Relaxed surfaces of AcLaNdMnPTeO3 (P4/nmm)

Miller indices refer to the conventional cell with roughly a = 4.1 Å, c = 22.3 Å. A slab's termination, or an adsorbate's site, needn't be the most stable one. Unless it was free, the lattice is the bulk crystal's, which may come from another functional.

A (105) slab (8 Ac, 8 La, 8 Mn, 8 Nd, 24 O, 8 P and 8 Te atoms), relaxed in r2SCAN:
72
Lattice="4.113 0 0 0 30.2821 0 0 0 26.5687" pbc="T T F"
O 3.085 28.684 7.952
O 3.085 10.902 8.077
Mn 3.085 4.553 8.197
O 1.028 19.719 8.17
P 3.085 2.18 8.618
Ac 3.085 8.52 8.691
La 3.085 26.44 8.719
Ac 1.028 29.675 8.708
P 1.028 5.653 8.814
La 1.028 11.755 8.818
Te 3.085 14.775 8.846
Te 1.028 23.545 8.775
Nd 1.028 17.525 8.937
Nd 3.085 20.569 8.883
O 1.028 27.357 9.438
Mn 1.028 3.211 9.458
O 1.028 9.461 9.491
O 3.085 18.387 9.644
Mn 3.085 1.867 11.017
O 3.085 8.075 11.016
O 3.085 26.022 10.989
O 1.028 17.073 11.172
La 3.085 23.721 11.641
P 3.085 29.748 11.596
Ac 3.085 5.652 11.674
Te 3.085 11.868 11.722
Nd 1.028 14.797 11.735
Te 1.028 20.749 11.771
P 1.028 2.865 11.931
La 1.028 8.917 11.891
Ac 1.028 26.991 11.9
Nd 3.085 17.873 11.951
Mn 1.028 0.474 12.519
O 1.028 24.612 12.503
O 1.028 6.675 12.554
O 3.085 15.634 12.568
O 1.028 14.205 14
O 3.085 23.164 14.015
O 3.085 5.227 14.066
Mn 3.085 29.366 14.052
Nd 1.028 11.965 14.617
P 3.085 26.975 14.64
Ac 3.085 2.848 14.67
La 3.085 20.922 14.676
Te 3.085 9.09 14.796
Nd 3.085 15.041 14.833
Te 1.028 17.972 14.844
La 1.028 6.118 14.927
Ac 1.028 24.187 14.894
P 1.028 0.092 14.975
O 3.085 12.765 15.396
O 1.028 3.817 15.581
O 1.028 21.764 15.552
Mn 1.028 27.973 15.554
O 1.028 11.451 16.923
O 3.085 2.484 17.133
O 3.085 20.379 17.076
Mn 3.085 26.63 17.113
Nd 3.085 12.313 17.63
Nd 1.028 9.269 17.685
Te 1.028 15.063 17.721
La 3.085 18.084 17.749
Te 3.085 6.296 17.793
P 3.085 24.187 17.755
Ac 3.085 0.163 17.863
La 1.028 3.399 17.852
Ac 1.028 21.318 17.876
P 1.028 27.66 17.953
O 3.085 10.119 18.397
Mn 1.028 25.286 18.372
O 1.028 18.937 18.49
O 1.028 1.156 18.618

A (001) slab (4 Ac, 4 La, 4 Mn, 4 Nd, 12 O, 4 P and 4 Te atoms), relaxed in r2SCAN with the first 22 atoms held:
36
Lattice="5.8167 0 0 0 5.8167 0 0 0 38.0281" pbc="T T F"
Nd 1.454 0 12.241
Nd 4.362 2.908 12.241
Te 4.362 0 14.301
Te 1.454 2.908 14.301
La 1.454 0 16.406
La 4.362 2.908 16.406
O 0 1.454 17.62
O 2.908 1.454 17.62
O 0 4.362 17.62
O 2.908 4.362 17.62
Ac 4.362 0 18.938
Ac 1.454 2.908 18.938
P 1.454 0 20.862
P 4.362 2.908 20.862
Mn 0 1.454 22.214
Mn 2.908 1.454 22.214
Mn 0 4.362 22.214
Mn 2.908 4.362 22.214
P 4.362 0 23.567
P 1.454 2.908 23.567
Ac 1.454 0 25.491
Ac 4.362 2.908 25.491
Te 1.454 0 8.157
Nd 4.362 0 9.961
Nd 1.454 2.908 9.961
O 2.935 1.481 11.1
O 5.789 1.481 11.1
O 2.936 4.335 11.1
O 5.789 4.335 11.1
O 0.023 1.431 26.809
O 2.885 1.431 26.809
O 0.023 4.386 26.809
O 2.885 4.386 26.809
La 4.362 0 28.024
La 1.454 2.908 28.024
Te 4.362 2.908 29.831
